Relaxed surfaces of BaSO4 (P-43m)

Miller indices refer to the conventional cell with roughly a = 4.6 Å. A slab's termination, or an adsorbate's site, needn't be the most stable one. Unless it was free, the lattice is the bulk crystal's, which may come from another functional.

A (100) slab (3 Ba, 12 O and 3 S atoms), relaxed in r2SCAN with the first 6 atoms held:
18
Lattice="4.6521 0 0 0 4.6521 0 0 0 28.2829" pbc="T T F"
O 1.474 1.474 12.552
O 3.179 3.179 12.552
S 2.326 2.326 13.405
O 3.179 1.474 14.257
O 1.474 3.179 14.257
Ba 0 0 15.731
O 1.458 1.458 7.949
O 3.194 3.194 7.949
S 2.326 2.326 8.729
O 3.155 1.498 9.654
O 1.498 3.155 9.654
Ba 0 0 10.807
O 1.462 1.462 17.49
O 3.19 3.19 17.49
S 2.326 2.326 18.296
O 3.166 1.486 19.197
O 1.486 3.166 19.197
Ba 0 0 20.409

A (211) slab (6 Ba, 24 O and 6 S atoms), relaxed in r2SCAN with the first 15 atoms held:
36
Lattice="6.5791 0 0 0 8.0577 0 0 0 27.3844" pbc="T T F"
O 0 1.835 11.698
O 2.084 4.521 11.888
O 4.495 4.521 11.888
S 0 1.343 13.091
Ba 0 5.372 13.091
O 0 7.924 13.091
O 3.29 7.207 13.598
O 1.206 1.835 13.787
O 5.373 1.835 13.787
Ba 3.29 2.686 14.99
O 3.29 5.238 14.99
S 3.29 6.715 14.99
O 0 4.521 15.497
O 2.084 7.207 15.686
O 4.495 7.207 15.686
O 0 5.987 8.293
S 0 6.971 9.391
O 1.214 7.813 9.395
O 5.365 7.813 9.395
Ba 0 3.65 9.753
O 3.29 3.872 9.881
O 0 6.136 10.652
Ba 3.29 7.906 11.13
S 3.29 3.818 11.358
O 3.29 2.418 11.813
O 0 2.573 16.891
S 0 4.037 16.877
Ba 0 0.047 17.071
O 3.29 1.432 17.266
O 1.193 4.564 17.587
O 5.386 4.564 17.587
O 3.29 7.41 18.578
S 3.29 0.865 18.656
Ba 3.29 4.865 18.808
O 2.055 1.298 19.324
O 4.524 1.298 19.324

A (110) slab (5 Ba, 20 O and 5 S atoms), relaxed in r2SCAN with the first 16 atoms held:
30
Lattice="4.6521 0 0 0 6.5791 0 0 0 31.3696" pbc="T T F"
Ba 0 0 12.395
O 3.179 2.084 12.395
S 2.326 3.29 12.395
O 3.179 4.495 12.395
O 1.474 3.29 13.601
O 1.474 0 14.479
S 2.326 0 15.685
O 3.179 1.206 15.685
Ba 0 3.29 15.685
O 3.179 5.373 15.685
O 1.474 0 16.89
O 1.474 3.29 17.769
Ba 0 0 18.974
O 3.179 2.084 18.974
S 2.326 3.29 18.974
O 3.179 4.495 18.974
O 1.332 0 7.98
S 2.258 0 9.098
O 3.114 1.228 9.081
O 3.114 5.352 9.081
Ba 4.61 3.29 9.196
O 1.525 0 10.399
O 1.473 3.29 11.186
O 1.473 3.29 20.184
O 1.525 0 20.97
Ba 4.61 3.29 22.174
S 2.258 0 22.271
O 3.114 1.228 22.289
O 3.114 5.352 22.289
O 1.332 0 23.389

A (221) slab (7 Ba, 28 O and 7 S atoms), relaxed in r2SCAN with the first 18 atoms held:
42
Lattice="6.5791 0 0 3.2895 9.8686 0 0 0 27.3777" pbc="T T F"
Ba 3.29 7.676 11.647
O 6.579 4.277 11.724
S 3.29 0 12.422
O 3.29 3.984 12.552
O 2.084 0.804 12.707
O 4.495 0.804 12.707
Ba 6.579 2.193 13.198
O 6.579 8.663 13.275
S 3.29 4.386 13.973
O 3.29 8.37 14.103
O 2.084 5.19 14.257
O 4.495 5.19 14.257
Ba 6.579 6.579 14.748
O 3.29 3.18 14.826
S 3.29 8.772 15.524
O 6.579 2.888 15.654
O 4.495 9.576 15.808
O 8.663 9.576 15.808
O 1.214 1.263 8.743
O 5.365 1.263 8.743
S 6.579 0.764 9.425
O 3.29 9.165 9.498
Ba 3.29 2.144 9.883
O 6.579 5.859 9.887
O 6.579 1.305 10.824
O 6.579 9.514 11.011
S 6.579 5.709 11.318
O 5.393 6.355 11.966
O 7.765 6.355 11.966
Ba 3.29 0.886 15.422
O 3.29 7.616 16.453
S 6.579 3.059 17.123
Ba 3.29 5.146 17.15
O 6.579 6.873 17.304
O 5.357 3.782 17.522
O 7.801 3.782 17.522
O 6.579 1.746 17.807
Ba 3.29 9.314 18.744
S 6.579 7.18 18.768
O 5.372 8.024 19.043
O 7.786 8.024 19.043
O 6.579 5.986 19.573
